Relaxed point defects in GaLi13Nb14O28 (P-3)

Each is one defect in a periodic cell, named by the atoms that it adds and removes. Nearby atoms may have rearranged, and its site needn't be the most stable one. Unless it was free, the lattice is the bulk crystal's, which may come from another functional.

One interstitial H atom (Ga3HLi39Nb42O84, charge +1), loosely relaxed in r2SCAN:
169
Lattice="7.7143 0 -10.6535 -3.8572 6.6808 -10.6535 3.8572 6.6808 10.6535" pbc="T T T"
O 4.967 5.414 -17.256
O 2.201 6.375 -17.259
O 4.416 8.289 -17.189
Li 3.864 6.695 -15.957
O 6.066 4.145 -14.698
O 3.308 5.087 -14.711
O 0.565 6.028 -14.711
O 5.52 7.001 -14.693
O 2.76 7.958 -14.699
O 4.964 9.864 -14.671
Nb 5.487 2.556 -13.385
Nb 4.964 5.402 -13.361
Nb 2.203 6.355 -13.369
Nb -0.526 7.304 -13.386
Nb 4.41 8.276 -13.353
Nb 6.605 10.164 -13.323
O 6.481 1.314 -12.084
O 3.28 5.016 -12.052
O -2.078 6.949 -12.084
O 6.046 4.132 -11.988
O 0.572 6.036 -12.003
O 5.582 7.008 -12.038
O 2.706 8.002 -12.045
O 4.949 9.842 -11.969
O 7.163 11.764 -11.912
Li 4.438 3.778 -10.658
Li 1.638 4.73 -10.654
Li -0.994 5.735 -10.685
Li 1.037 7.645 -10.656
Li 7.135 2.887 -10.625
Li 6.66 5.697 -10.624
Ga 3.851 6.668 -10.643
Li 6.078 8.576 -10.633
Li 3.218 9.549 -10.644
Li 5.319 11.278 -10.646
Ga 7.59 12.988 -10.573
O 5.539 2.551 -9.291
O 2.763 3.525 -9.304
O -0.003 4.472 -9.302
O -0.571 7.34 -9.29
O 7.154 7.322 -9.291
O 1.662 9.231 -9.292
O 6.615 10.2 -9.295
O 3.859 11.14 -9.297
O 7.725 4.465 -9.249
O 5.017 5.364 -9.235
O 2.131 6.365 -9.244
O 4.433 8.343 -9.241
Nb 3.865 2.238 -7.958
Nb 6.628 1.305 -7.909
Nb 1.111 3.214 -7.929
Nb 6.074 4.134 -7.9
Nb 3.307 5.095 -7.928
Nb 0.53 6.058 -7.923
Nb 8.251 6.062 -7.899
Nb -2.197 7.04 -7.906
Nb 5.517 7.01 -7.919
Nb 2.752 7.966 -7.924
Nb 0.007 8.925 -7.932
Nb 7.716 8.918 -7.948
Nb 4.969 9.884 -7.919
Nb 2.223 10.816 -7.918
Nb 7.163 11.765 -7.911
O 5.5 2.541 -6.584
O 2.764 3.507 -6.601
O -0.015 4.465 -6.597
O 4.956 5.415 -6.58
O 2.196 6.369 -6.589
O -0.549 7.335 -6.58
O 7.158 7.347 -6.586
O 4.411 8.288 -6.586
O 1.66 9.23 -6.587
O 6.626 10.192 -6.589
O 3.872 11.163 -6.594
O 7.713 4.484 -6.542
Li 4.965 0.962 -5.332
Li 2.2 1.911 -5.323
Li -0.542 2.874 -5.316
Li 7.168 2.865 -5.292
Li 4.394 3.821 -5.321
Li 1.653 4.785 -5.313
Li 9.38 4.79 -5.29
Li -1.106 5.721 -5.312
Li 6.606 5.719 -5.306
Li 3.856 6.678 -5.319
Li 1.112 7.638 -5.321
Li 8.823 7.648 -5.327
Li -1.643 8.588 -5.293
Li 6.059 8.58 -5.323
Li 3.31 9.538 -5.315
Li 0.545 10.508 -5.308
Li 8.264 10.505 -5.323
Li 5.504 11.465 -5.315
Li 2.76 12.407 -5.328
O 3.854 2.22 -4.063
O 5.507 6.988 -4.055
O 2.745 7.947 -4.051
O 7.708 8.903 -4.074
O 4.944 9.853 -4.056
O 2.206 10.816 -4.051
O 1.081 3.164 -4.034
O 6.065 4.14 -4.041
O 3.295 5.072 -4.047
O 0.554 6.026 -4.037
O 8.269 6.024 -4.044
O -0.01 8.915 -4.037
Nb 0.544 1.577 -2.691
Nb 5.497 2.555 -2.719
Nb 2.738 3.47 -2.713
Nb -0.003 4.441 -2.679
Nb 7.709 4.448 -2.681
Nb 4.957 5.395 -2.711
Nb 2.196 6.348 -2.707
Nb 9.895 6.37 -2.71
Nb -0.531 7.311 -2.709
Nb 7.169 7.31 -2.728
Nb 4.405 8.268 -2.717
Nb 1.645 9.231 -2.718
Nb 6.6 10.161 -2.731
Nb 3.861 11.122 -2.7
Nb 1.128 12.082 -2.713
O 3.853 2.213 -1.352
O 3.28 5.011 -1.39
O 5.574 7.007 -1.397
O 2.71 7.998 -1.395
O 7.7 8.906 -1.364
O 1.092 3.153 -1.323
O 6.047 4.138 -1.335
O 0.561 6.037 -1.33
O 8.265 6.043 -1.336
O 0.005 8.894 -1.332
O 4.955 9.843 -1.346
O 2.202 10.811 -1.34
H 0.34 1.006 -0.132
Li 8.736 7.685 -0.05
Li 2.221 1.921 0.017
Li 4.406 3.772 0.002
Li 1.619 4.697 0.038
Li 6.634 5.728 0.001
Ga 3.853 6.675 0.005
Li 1.053 7.558 0.008
Li 6.1 8.639 -0.01
Li 3.335 9.582 0.003
Li 0.647 10.245 -0.024
O 9.951 6.353 1.309
O 7.165 7.327 1.335
O 1.663 9.224 1.344
O 1.074 12.103 1.311
O 2.758 3.529 1.387
O 5.014 5.367 1.41
O 2.133 6.362 1.424
O 4.434 8.351 1.403
O 0.604 1.739 1.553
Nb 3.318 5.107 2.74
Nb 8.265 6.058 2.694
Nb 5.527 7.017 2.716
Nb 2.754 7.975 2.724
Nb 2.207 10.823 2.696
Nb 1.125 3.233 2.802
O 7.175 7.33 4.037
O 1.655 9.247 4.046
O 2.792 3.53 4.094
O 4.981 5.427 4.067
O 2.212 6.392 4.076
O 4.419 8.294 4.056
Li 3.867 6.704 5.335
O 3.301 5.079 6.643
O 5.51 6.991 6.6
O 2.751 7.949 6.602

One interstitial H atom (Ga3HLi39Nb42O84, charge -1), loosely relaxed in r2SCAN:
169
Lattice="7.7143 0 -10.6535 -3.8572 6.6808 -10.6535 3.8572 6.6808 10.6535" pbc="T T T"
Ga 3.846 6.68 -21.287
O 4.983 5.423 -17.231
O 2.221 6.381 -17.207
O 4.433 8.282 -17.237
Li 3.87 6.689 -15.97
O 6.052 4.146 -14.699
O 3.294 5.085 -14.704
O 0.544 6.035 -14.704
O 5.501 7 -14.71
O 2.742 7.96 -14.703
O 4.929 9.861 -14.691
Nb 5.486 2.561 -13.368
Nb 4.95 5.411 -13.357
Nb 2.186 6.357 -13.368
Nb -0.551 7.317 -13.38
Nb 4.395 8.27 -13.355
Nb 6.586 10.16 -13.368
O 3.269 5.031 -12.05
O 5.573 7.009 -12.066
O 2.688 7.996 -12.063
O 6.548 1.332 -12.037
O 6.041 4.145 -11.99
O 0.531 6.036 -12.015
O -2.145 7.01 -12.047
O 4.941 9.848 -11.983
O 7.127 11.695 -12.039
Li 1.54 4.594 -10.798
Li 6.54 5.743 -10.654
Li 0.974 7.565 -10.691
Li 5.999 8.574 -10.654
Li 7.123 2.928 -10.63
Li 4.391 3.786 -10.635
Li -1.069 5.694 -10.64
Li 3.26 9.563 -10.596
Li 5.465 11.396 -10.606
Ga 3.642 6.68 -10.487
H 2.478 7.609 -9.59
O 1.993 5.731 -9.489
O -0.567 7.32 -9.354
O 5.525 2.519 -9.283
O 2.785 3.361 -9.275
O -0.1 4.361 -9.288
O 7.711 4.454 -9.286
O 5.01 5.307 -9.275
O 7.146 7.325 -9.308
O 1.641 9.448 -9.254
O 6.623 10.227 -9.27
O 4.502 8.481 -9.224
O 3.862 11.184 -9.234
Nb 3.278 5.04 -7.985
Nb 0.563 6.009 -8.027
Nb 5.497 7.013 -7.962
Nb 2.776 8.108 -7.955
Nb 0.005 8.935 -7.969
Nb 6.621 1.281 -7.909
Nb 3.863 2.208 -7.912
Nb 1.095 3.17 -7.911
Nb 6.064 4.12 -7.92
Nb 8.23 6.049 -7.918
Nb -2.176 7.009 -7.941
Nb 7.706 8.913 -7.936
Nb 4.99 9.923 -7.872
Nb 2.202 10.873 -7.857
Nb 7.177 11.784 -7.903
O 2.204 6.401 -6.7
O 5.519 2.544 -6.569
O 2.753 3.499 -6.581
O 0.007 4.47 -6.594
O 7.704 4.461 -6.572
O 4.942 5.414 -6.626
O -0.526 7.328 -6.646
O 7.137 7.321 -6.595
O 4.465 8.272 -6.569
O 1.595 9.26 -6.565
O 6.647 10.197 -6.559
O 3.869 11.167 -6.52
Li 1.643 4.796 -5.359
Li 3.855 6.689 -5.378
Li 1.094 7.644 -5.385
Li 4.969 0.971 -5.31
Li 2.191 1.917 -5.315
Li -0.552 2.863 -5.31
Li 7.162 2.869 -5.312
Li 4.384 3.835 -5.339
Li 9.345 4.784 -5.308
Li -1.092 5.729 -5.344
Li 6.586 5.728 -5.33
Li 8.807 7.639 -5.317
Li -1.654 8.587 -5.337
Li 6.051 8.569 -5.33
Li 3.31 9.545 -5.316
Li 0.523 10.497 -5.321
Li 8.255 10.502 -5.314
Li 5.512 11.474 -5.299
Li 2.745 12.423 -5.294
O 3.843 2.229 -4.064
O 3.29 5.087 -4.065
O 0.547 6.033 -4.062
O 5.507 6.992 -4.052
O 2.74 7.955 -4.067
O -0.021 8.909 -4.067
O 7.704 8.901 -4.058
O 4.936 9.856 -4.052
O 2.187 10.829 -4.051
O 1.073 3.177 -4.047
O 6.054 4.15 -4.044
O 8.259 6.033 -4.035
Nb 0.535 1.597 -2.704
Nb 5.486 2.561 -2.72
Nb 2.731 3.486 -2.726
Nb -0.014 4.455 -2.693
Nb 7.698 4.451 -2.678
Nb 4.949 5.405 -2.713
Nb 2.185 6.36 -2.724
Nb 9.896 6.358 -2.696
Nb -0.548 7.315 -2.73
Nb 7.167 7.315 -2.713
Nb 4.394 8.271 -2.72
Nb 1.627 9.237 -2.73
Nb 6.591 10.162 -2.723
Nb 3.836 11.128 -2.704
Nb 1.089 12.083 -2.707
O 3.841 2.225 -1.355
O 3.265 5.024 -1.404
O 5.562 7.014 -1.391
O 2.694 8.004 -1.403
O -0.011 8.903 -1.358
O 4.933 9.833 -1.352
O 1.087 3.173 -1.337
O 6.034 4.146 -1.333
O 0.552 6.048 -1.348
O 8.26 6.047 -1.323
O 7.697 8.908 -1.348
O 2.181 10.817 -1.345
Li 2.229 1.957 -0.004
Li 4.42 3.796 0.013
Li 1.587 4.738 0.018
Ga 3.838 6.682 0.017
Li 0.996 7.631 0.003
Li 8.766 7.65 0.031
Li 6.109 8.598 0.037
Li 3.223 9.573 0.038
Li 0.533 10.436 0.015
Li 6.671 5.714 0.057
O 0.576 1.661 1.407
O 2.75 3.54 1.35
O 2.126 6.36 1.417
O 9.853 6.359 1.437
O 7.153 7.301 1.393
O 4.411 8.304 1.423
O 1.639 9.21 1.365
O 1.14 12.038 1.412
O 4.993 5.415 1.45
Nb 1.109 3.204 2.735
Nb 3.286 5.102 2.749
Nb 2.731 7.954 2.748
Nb 2.202 10.796 2.748
Nb 8.257 6.063 2.779
Nb 5.502 7.017 2.77
O 2.752 3.504 4.069
O 4.929 5.439 4.12
O 2.169 6.367 4.091
O 7.154 7.334 4.11
O 4.387 8.282 4.103
O 1.636 9.214 4.086
Li 3.839 6.685 5.351
O 3.281 5.086 6.612
O 5.494 7 6.608
O 2.736 7.954 6.613

One interstitial H atom (Ga3HLi39Nb42O84, atomic moments summing to 0.8 μB), loosely relaxed in r2SCAN:
169
Lattice="7.7143 0 -10.6535 -3.8572 6.6808 -10.6535 3.8572 6.6808 10.6535" pbc="T T T"
O 4.962 5.418 -17.255
O 2.197 6.363 -17.257
O 4.417 8.264 -17.256
Li 3.877 6.685 -15.989
O 6.067 4.143 -14.692
O 3.319 5.082 -14.707
O 0.582 6.031 -14.73
O 5.523 7.001 -14.698
O 2.771 7.961 -14.711
O 4.961 9.866 -14.691
Nb 5.518 2.554 -13.353
Nb 4.972 5.404 -13.358
Nb 2.21 6.361 -13.375
Nb -0.524 7.318 -13.436
Nb 4.42 8.282 -13.361
Nb 6.615 10.177 -13.356
O -2.146 7.009 -12.224
O 2.708 8.009 -12.056
O 6.647 1.262 -11.997
O 6.066 4.14 -11.983
O 3.285 5.023 -12.048
O 0.553 6.053 -12.021
O 5.588 7.015 -12.043
O 4.966 9.858 -11.981
O 7.194 11.792 -11.999
Li -1.038 5.692 -10.676
Li 1.038 7.641 -10.668
Li 7.147 2.941 -10.615
Li 4.427 3.77 -10.642
Li 1.621 4.723 -10.641
Li 6.669 5.727 -10.626
Ga 3.852 6.682 -10.642
Li 6.093 8.632 -10.639
Li 3.281 9.595 -10.635
Li 5.458 11.394 -10.631
H -2.428 6.961 -10.229
O 5.499 2.553 -9.292
O 2.753 3.516 -9.305
O -0.011 4.451 -9.295
O 7.703 4.48 -9.271
O -0.484 7.329 -9.298
O 7.144 7.313 -9.288
O 1.663 9.221 -9.303
O 6.6 10.171 -9.288
O 3.861 11.132 -9.299
O 8.16 1.776 -9.224
O 4.997 5.364 -9.237
O 2.138 6.346 -9.242
O 4.426 8.332 -9.24
Nb 3.849 2.23 -7.954
Nb -2.212 7 -7.995
Nb -0.003 8.908 -7.956
Nb 6.595 1.296 -7.918
Nb 1.105 3.197 -7.926
Nb 6.058 4.131 -7.904
Nb 3.297 5.086 -7.923
Nb 0.527 6.043 -7.923
Nb 8.241 6.048 -7.905
Nb 5.508 7.002 -7.916
Nb 2.744 7.956 -7.925
Nb 7.707 8.897 -7.934
Nb 4.96 9.874 -7.915
Nb 2.214 10.802 -7.927
Nb 7.159 11.743 -7.916
O 5.491 2.539 -6.583
O 2.758 3.499 -6.595
O -0.008 4.451 -6.583
O 7.709 4.46 -6.559
O 4.95 5.408 -6.573
O 2.189 6.364 -6.582
O -0.584 7.324 -6.616
O 7.149 7.325 -6.575
O 4.401 8.278 -6.578
O 1.643 9.217 -6.594
O 6.614 10.174 -6.577
O 3.859 11.146 -6.59
Li 2.21 1.904 -5.356
Li 2.759 12.401 -5.352
Li 4.975 0.959 -5.342
Li -0.546 2.868 -5.324
Li 7.172 2.87 -5.309
Li 4.4 3.825 -5.328
Li 1.645 4.784 -5.322
Li 9.373 4.777 -5.313
Li -1.119 5.734 -5.333
Li 6.607 5.725 -5.307
Li 3.853 6.682 -5.317
Li 1.111 7.641 -5.323
Li 8.826 7.642 -5.318
Li -1.654 8.57 -5.338
Li 6.061 8.58 -5.318
Li 3.314 9.539 -5.32
Li 0.54 10.491 -5.338
Li 8.26 10.491 -5.313
Li 5.514 11.462 -5.326
O 3.874 2.237 -4.093
O 1.09 3.201 -4.075
O 3.31 5.095 -4.057
O 2.758 7.956 -4.051
O -0.002 8.912 -4.057
O 7.731 8.905 -4.051
O 4.961 9.855 -4.051
O 2.22 10.811 -4.077
O 6.078 4.153 -4.046
O 0.559 6.042 -4.046
O 8.279 6.036 -4.042
O 5.524 7 -4.045
Nb 0.565 1.601 -2.771
Nb 1.122 12.087 -2.773
Nb 5.509 2.562 -2.732
Nb 2.752 3.485 -2.743
Nb 0.005 4.456 -2.692
Nb 7.724 4.456 -2.685
Nb 4.971 5.406 -2.711
Nb 2.203 6.362 -2.71
Nb 9.926 6.361 -2.72
Nb -0.527 7.323 -2.715
Nb 7.193 7.318 -2.714
Nb 4.416 8.279 -2.71
Nb 1.649 9.245 -2.725
Nb 6.616 10.162 -2.72
Nb 3.867 11.135 -2.712
O 3.849 2.216 -1.382
O 1.112 3.156 -1.363
O 3.286 5.012 -1.404
O 5.589 7.014 -1.39
O 2.713 8.018 -1.395
O 2.204 10.844 -1.363
O 6.056 4.142 -1.34
O 0.57 6.047 -1.336
O 8.291 6.048 -1.335
O 0.01 8.919 -1.345
O 7.728 8.906 -1.341
O 4.961 9.857 -1.345
Li 2.235 1.982 -0.039
Li 4.43 3.772 -0.006
Li 1.625 4.738 0.015
Li 6.663 5.719 0.009
Ga 3.852 6.679 0.005
Ga 11.517 6.669 -0.006
Li 1.052 7.64 0.011
Li 8.741 7.646 0.005
Li 6.098 8.63 -0.001
Li 3.291 9.586 0.011
Li 0.59 10.428 0.018
O 2.746 3.511 1.344
O 9.923 6.363 1.333
O 7.155 7.317 1.335
O 5.006 5.352 1.396
O 2.125 6.346 1.413
O 4.428 8.335 1.401
O 1.658 9.19 1.362
O 1.073 11.88 1.427
Nb 1.093 3.211 2.741
Nb 3.303 5.08 2.718
Nb 8.259 6.047 2.705
Nb 5.519 6.998 2.712
Nb 2.749 7.947 2.728
Nb 2.2 10.781 2.738
O 7.163 7.32 4.041
O 2.765 3.5 4.055
O 4.964 5.402 4.052
O 2.204 6.359 4.07
O 4.414 8.272 4.055
O 1.649 9.205 4.073
Li 3.861 6.678 5.306
O 5.522 7 6.524
O 3.299 5.078 6.585
O 2.747 7.963 6.588
